Relaxed structures from a DFT study of the etch step *W + *O → WO(g) (the W is an adatom, and takes O from the terrace) on W(110) with 0.9 O per nm² on its terrace

They can include metastable forms and reference structures, such as a clean host or a free molecule. Learned potentials proposed many of the starting structures, and made any amorphous part.

A slab (1 O and 65 W atoms), relaxed in r2SCAN+rVV10 with the first 32 atoms held:
66
Lattice="10.9511 0 0 -3.6504 10.3248 0 0 0 20" pbc="T T F"
W 0.913 1.291 6
W 3.65 1.291 6
W 6.388 1.291 6
W 9.126 1.291 6
W 0 3.872 6
W 2.738 3.872 6
W 5.475 3.872 6
W 8.213 3.872 6
W -0.913 6.453 6
W 1.825 6.453 6
W 4.563 6.453 6
W 7.301 6.453 6
W -1.825 9.034 6
W 0.913 9.034 6
W 3.65 9.034 6
W 6.388 9.034 6
W 0 0 8.235
W 2.738 0 8.235
W 5.476 0 8.235
W 8.213 0 8.235
W -0.913 2.581 8.235
W 1.825 2.581 8.235
W 4.563 2.581 8.235
W 7.301 2.581 8.235
W -1.825 5.162 8.235
W 0.913 5.162 8.235
W 3.65 5.162 8.235
W 6.388 5.162 8.235
W -2.738 7.744 8.235
W 0 7.744 8.235
W 2.738 7.744 8.235
W 5.475 7.744 8.235
W 0.895 1.266 10.443
W 4.58 6.478 10.443
W 3.639 1.284 10.481
W 6.374 1.301 10.489
W 9.113 1.296 10.481
W -0.003 3.869 10.493
W 2.737 3.872 10.463
W 5.478 3.884 10.481
W 8.206 3.873 10.467
W -0.901 6.445 10.493
W 7.312 6.447 10.484
W 1.827 6.457 10.493
W -1.816 9.026 10.484
W 0.909 9.041 10.467
W 3.641 9.044 10.481
W 6.387 9.035 10.48
W 5.463 0.016 12.648
W 8.195 0.013 12.642
W 10.946 0.007 12.618
W 1.802 2.533 12.648
W 7.282 2.588 12.648
W 10.011 2.584 12.63
W 3.688 5.2 12.647
W 6.431 5.157 12.65
W 5.468 7.746 12.618
W 2.726 7.769 12.63
W 8.141 7.795 12.631
W -0.893 10.286 12.65
W 4.53 2.605 12.75
W -1.812 5.17 12.699
W -0.003 7.729 12.699
W 1.022 5.086 12.817
O -0.404 6.094 13.877
W 2.819 3.814 14.48

A slab (1 O and 65 W atoms), relaxed in r2SCAN+rVV10 with the first 32 atoms held:
66
Lattice="10.9511 0 0 -3.6504 10.3248 0 0 0 20" pbc="T T F"
W 0.913 1.291 6
W 3.65 1.291 6
W 6.388 1.291 6
W 9.126 1.291 6
W 0 3.872 6
W 2.738 3.872 6
W 5.475 3.872 6
W 8.213 3.872 6
W -0.913 6.453 6
W 1.825 6.453 6
W 4.563 6.453 6
W 7.301 6.453 6
W -1.825 9.034 6
W 0.913 9.034 6
W 3.65 9.034 6
W 6.388 9.034 6
W 0 0 8.235
W 2.738 0 8.235
W 5.476 0 8.235
W 8.213 0 8.235
W -0.913 2.581 8.235
W 1.825 2.581 8.235
W 4.563 2.581 8.235
W 7.301 2.581 8.235
W -1.825 5.162 8.235
W 0.913 5.162 8.235
W 3.65 5.162 8.235
W 6.388 5.162 8.235
W -2.738 7.744 8.235
W 0 7.744 8.235
W 2.738 7.744 8.235
W 5.475 7.744 8.235
W 0.893 1.265 10.448
W 3.641 1.282 10.474
W 6.38 1.295 10.485
W 9.117 1.295 10.485
W 0.01 3.862 10.484
W 2.737 3.869 10.462
W 5.483 3.877 10.479
W 8.22 3.87 10.482
W -0.898 6.442 10.492
W 1.837 6.454 10.502
W 4.579 6.487 10.452
W 7.313 6.451 10.478
W -1.827 9.031 10.466
W 0.917 9.032 10.485
W 3.654 9.038 10.473
W 6.389 9.033 10.484
W 0.001 -0.001 12.616
W 5.475 0.022 12.633
W 1.809 2.558 12.64
W 3.727 5.146 12.631
W 6.43 5.141 12.65
W -1.81 5.158 12.635
W -2.736 7.738 12.635
W 5.458 7.731 12.62
W -0.885 10.305 12.644
W 4.558 10.307 12.639
W 7.303 2.564 12.653
W 10.031 2.596 12.653
W 2.729 7.725 12.715
W -0.064 7.773 12.658
W 4.556 2.573 12.753
W 0.983 5.155 12.817
O 1.257 6.903 13.896
W 2.882 3.768 14.473

A slab (1 O and 65 W atoms), relaxed in r2SCAN+rVV10 with the first 32 atoms held:
66
Lattice="10.9511 0 0 -3.6504 10.3248 0 0 0 20" pbc="T T F"
W 0.913 1.291 6
W 3.65 1.291 6
W 6.388 1.291 6
W 9.126 1.291 6
W 0 3.872 6
W 2.738 3.872 6
W 5.475 3.872 6
W 8.213 3.872 6
W -0.913 6.453 6
W 1.825 6.453 6
W 4.563 6.453 6
W 7.301 6.453 6
W -1.825 9.034 6
W 0.913 9.034 6
W 3.65 9.034 6
W 6.388 9.034 6
W 0 0 8.235
W 2.738 0 8.235
W 5.476 0 8.235
W 8.213 0 8.235
W -0.913 2.581 8.235
W 1.825 2.581 8.235
W 4.563 2.581 8.235
W 7.301 2.581 8.235
W -1.825 5.162 8.235
W 0.913 5.162 8.235
W 3.65 5.162 8.235
W 6.388 5.162 8.235
W -2.738 7.744 8.235
W 0 7.744 8.235
W 2.738 7.744 8.235
W 5.475 7.744 8.235
W 3.633 1.263 10.448
W 0.91 1.287 10.467
W 6.376 1.297 10.484
W 9.111 1.301 10.492
W -0.004 3.876 10.485
W 2.733 3.86 10.474
W 5.473 3.87 10.462
W 8.211 3.883 10.502
W 1.832 6.447 10.485
W -0.91 6.457 10.473
W 4.566 6.461 10.48
W 7.328 6.479 10.452
W -1.827 9.034 10.484
W 0.92 9.027 10.485
W 3.647 9.04 10.482
W 6.382 9.045 10.478
W 2.737 0.001 12.616
W 8.204 0.013 12.635
W 10.946 0 12.634
W 1.798 2.601 12.644
W 4.546 2.559 12.64
W 0.934 5.17 12.633
W 6.347 5.23 12.631
W -0.015 7.733 12.639
W 8.208 7.723 12.619
W -0.864 2.531 12.658
W 9.112 5.148 12.715
W 2.721 7.74 12.653
W 5.441 7.776 12.65
W 1.841 10.323 12.653
W 7.27 2.644 12.816
W 3.645 5.153 12.753
O 8.827 3.487 13.896
W 5.329 3.974 14.473

A slab (1 O and 65 W atoms), relaxed in r2SCAN+rVV10 with the first 32 atoms held:
66
Lattice="10.9511 0 0 -3.6504 10.3248 0 0 0 22.5" pbc="T T F"
W 0.913 1.291 6
W 3.65 1.291 6
W 6.388 1.291 6
W 9.126 1.291 6
W 0 3.872 6
W 2.738 3.872 6
W 5.475 3.872 6
W 8.213 3.872 6
W -0.913 6.453 6
W 1.825 6.453 6
W 4.563 6.453 6
W 7.301 6.453 6
W -1.825 9.034 6
W 0.913 9.034 6
W 3.65 9.034 6
W 6.388 9.034 6
W 0 0 8.235
W 2.738 0 8.235
W 5.476 0 8.235
W 8.213 0 8.235
W -0.913 2.581 8.235
W 1.825 2.581 8.235
W 4.563 2.581 8.235
W 7.301 2.581 8.235
W -1.825 5.162 8.235
W 0.913 5.162 8.235
W 3.65 5.162 8.235
W 6.388 5.162 8.235
W -2.738 7.744 8.235
W 0 7.744 8.235
W 2.738 7.744 8.235
W 5.475 7.744 8.235
W 0.895 1.266 10.443
W 4.58 6.478 10.443
W 3.639 1.285 10.481
W 6.373 1.301 10.489
W 9.113 1.296 10.481
W -0.003 3.869 10.493
W 2.737 3.872 10.463
W 5.477 3.885 10.481
W 8.206 3.873 10.467
W -0.901 6.445 10.493
W 7.312 6.447 10.484
W 1.827 6.458 10.493
W -1.816 9.026 10.484
W 0.909 9.041 10.467
W 3.641 9.044 10.481
W 6.387 9.035 10.48
W 5.462 0.015 12.648
W 8.195 0.013 12.642
W 10.946 0.007 12.618
W 1.802 2.534 12.647
W 7.282 2.589 12.647
W 10.011 2.584 12.63
W 3.687 5.201 12.647
W 6.431 5.156 12.65
W 5.467 7.746 12.618
W 2.726 7.769 12.63
W 8.141 7.794 12.632
W -0.893 10.287 12.65
W 4.531 2.604 12.749
W -1.812 5.17 12.699
W -0.003 7.729 12.699
W 1.02 5.086 12.816
O -0.404 6.094 13.878
W 2.821 3.814 14.479

A molecule (1 O and 1 W atoms), relaxed in r2SCAN+rVV10:
2
pbc="F F F"
W 0.791 -0.155 0.167
O -0.791 0.155 -0.167

A slab (1 O and 65 W atoms), relaxed in r2SCAN+rVV10 with the first 32 atoms held:
66
Lattice="10.9511 0 0 -3.6504 10.3248 0 0 0 22.5" pbc="T T F"
W 0.913 1.291 6
W 3.65 1.291 6
W 6.388 1.291 6
W 9.126 1.291 6
W 0 3.872 6
W 2.738 3.872 6
W 5.475 3.872 6
W 8.213 3.872 6
W -0.913 6.453 6
W 1.825 6.453 6
W 4.563 6.453 6
W 7.301 6.453 6
W -1.825 9.034 6
W 0.913 9.034 6
W 3.65 9.034 6
W 6.388 9.034 6
W 0 0 8.235
W 2.738 0 8.235
W 5.476 0 8.235
W 8.213 0 8.235
W -0.913 2.581 8.235
W 1.825 2.581 8.235
W 4.563 2.581 8.235
W 7.301 2.581 8.235
W -1.825 5.162 8.235
W 0.913 5.162 8.235
W 3.65 5.162 8.235
W 6.388 5.162 8.235
W -2.738 7.744 8.235
W 0 7.744 8.235
W 2.738 7.744 8.235
W 5.475 7.744 8.235
W 0.891 1.27 10.444
W 4.575 6.48 10.444
W 3.643 1.29 10.484
W 6.367 1.306 10.491
W 9.116 1.292 10.477
W -0.001 3.861 10.478
W 2.753 3.861 10.472
W 5.473 3.879 10.484
W 8.216 3.869 10.476
W -0.904 6.447 10.485
W 1.835 6.457 10.478
W 7.309 6.45 10.483
W -1.82 9.027 10.483
W 0.916 9.033 10.476
W 3.645 9.043 10.477
W 6.385 9.036 10.484
W 0.003 0.006 12.62
W 8.21 0.002 12.636
W 7.302 2.589 12.64
W 10.021 2.6 12.649
W 6.405 5.167 12.629
W 5.471 7.739 12.621
W 8.211 7.745 12.646
W 2.714 7.754 12.649
W -0.911 10.307 12.629
W 1.818 10.322 12.64
W 1.798 2.559 12.655
W 0.934 5.148 12.7
W -1.804 5.169 12.651
W 3.662 5.195 12.655
W 0.001 7.722 12.651
W 4.581 2.568 12.879
W 2.78 3.842 14.595
O 4.266 2.789 14.837

A slab (1 O and 65 W atoms), relaxed in r2SCAN+rVV10 with the first 32 atoms held:
66
Lattice="10.9511 0 0 -3.6504 10.3248 0 0 0 22.5" pbc="T T F"
W 0.913 1.291 6
W 3.65 1.291 6
W 6.388 1.291 6
W 9.126 1.291 6
W 0 3.872 6
W 2.738 3.872 6
W 5.475 3.872 6
W 8.213 3.872 6
W -0.913 6.453 6
W 1.825 6.453 6
W 4.563 6.453 6
W 7.301 6.453 6
W -1.825 9.034 6
W 0.913 9.034 6
W 3.65 9.034 6
W 6.388 9.034 6
W 0 0 8.235
W 2.738 0 8.235
W 5.476 0 8.235
W 8.213 0 8.235
W -0.913 2.581 8.235
W 1.825 2.581 8.235
W 4.563 2.581 8.235
W 7.301 2.581 8.235
W -1.825 5.162 8.235
W 0.913 5.162 8.235
W 3.65 5.162 8.235
W 6.388 5.162 8.235
W -2.738 7.744 8.235
W 0 7.744 8.235
W 2.738 7.744 8.235
W 5.475 7.744 8.235
W 7.326 6.474 10.441
W 0.906 1.285 10.482
W 3.647 1.277 10.467
W 6.37 1.303 10.5
W 9.121 1.29 10.478
W 2.74 3.844 10.465
W -0.004 3.873 10.469
W 5.454 3.865 10.474
W 8.207 3.871 10.484
W -0.905 6.452 10.475
W 1.828 6.455 10.473
W 4.583 6.465 10.474
W -1.821 9.038 10.483
W 0.918 9.033 10.481
W 3.651 9.035 10.48
W 6.384 9.036 10.488
W 2.748 0.002 12.633
W 1.829 2.58 12.606
W 7.35 2.582 12.65
W 10.033 2.579 12.643
W 0.882 5.168 12.648
W -2.734 7.734 12.623
W 0.006 7.742 12.644
W 1.826 10.316 12.64
W 4.559 10.323 12.65
W 7.296 10.318 12.642
W -1.787 5.156 12.654
W 3.576 5.182 12.654
W 6.444 5.202 12.653
W 2.735 7.744 12.665
W 5.469 7.742 12.668
W 4.575 2.578 12.845
W 4.996 4.728 14.624
O 4.761 2.91 14.805

A slab (1 O and 65 W atoms), relaxed in r2SCAN+rVV10 with the first 32 atoms held:
66
Lattice="10.9511 0 0 -3.6504 10.3248 0 0 0 22.5" pbc="T T F"
W 0.913 1.291 6
W 3.65 1.291 6
W 6.388 1.291 6
W 9.126 1.291 6
W 0 3.872 6
W 2.738 3.872 6
W 5.475 3.872 6
W 8.213 3.872 6
W -0.913 6.453 6
W 1.825 6.453 6
W 4.563 6.453 6
W 7.301 6.453 6
W -1.825 9.034 6
W 0.913 9.034 6
W 3.65 9.034 6
W 6.388 9.034 6
W 0 0 8.235
W 2.738 0 8.235
W 5.476 0 8.235
W 8.213 0 8.235
W -0.913 2.581 8.235
W 1.825 2.581 8.235
W 4.563 2.581 8.235
W 7.301 2.581 8.235
W -1.825 5.162 8.235
W 0.913 5.162 8.235
W 3.65 5.162 8.235
W 6.388 5.162 8.235
W -2.738 7.744 8.235
W 0 7.744 8.235
W 2.738 7.744 8.235
W 5.475 7.744 8.235
W 0.901 1.293 10.479
W 3.635 1.27 10.451
W 6.384 1.284 10.478
W 9.112 1.3 10.486
W 0 3.872 10.478
W 2.733 3.866 10.478
W 5.475 3.871 10.468
W 8.22 3.877 10.478
W 1.839 6.443 10.486
W -0.902 6.451 10.479
W 4.565 6.46 10.478
W 7.314 6.471 10.454
W -1.826 9.034 10.478
W 0.918 9.024 10.479
W 3.65 9.035 10.478
W 6.382 9.044 10.479
W 2.737 0 12.616
W 8.209 0.015 12.648
W 10.946 0.003 12.641
W 4.511 2.508 12.62
W 1.792 2.589 12.648
W 10.024 2.58 12.648
W 0.928 5.164 12.648
W 6.447 5.246 12.617
W -2.737 7.745 12.618
W 0.005 7.74 12.641
W 2.741 7.729 12.648
W 1.844 10.297 12.649
W 7.261 2.612 12.743
W 3.692 5.135 12.743
W -1.789 5.153 12.65
W 5.455 7.774 12.65
W 5.48 3.865 14.567
O 5.414 3.751 16.28
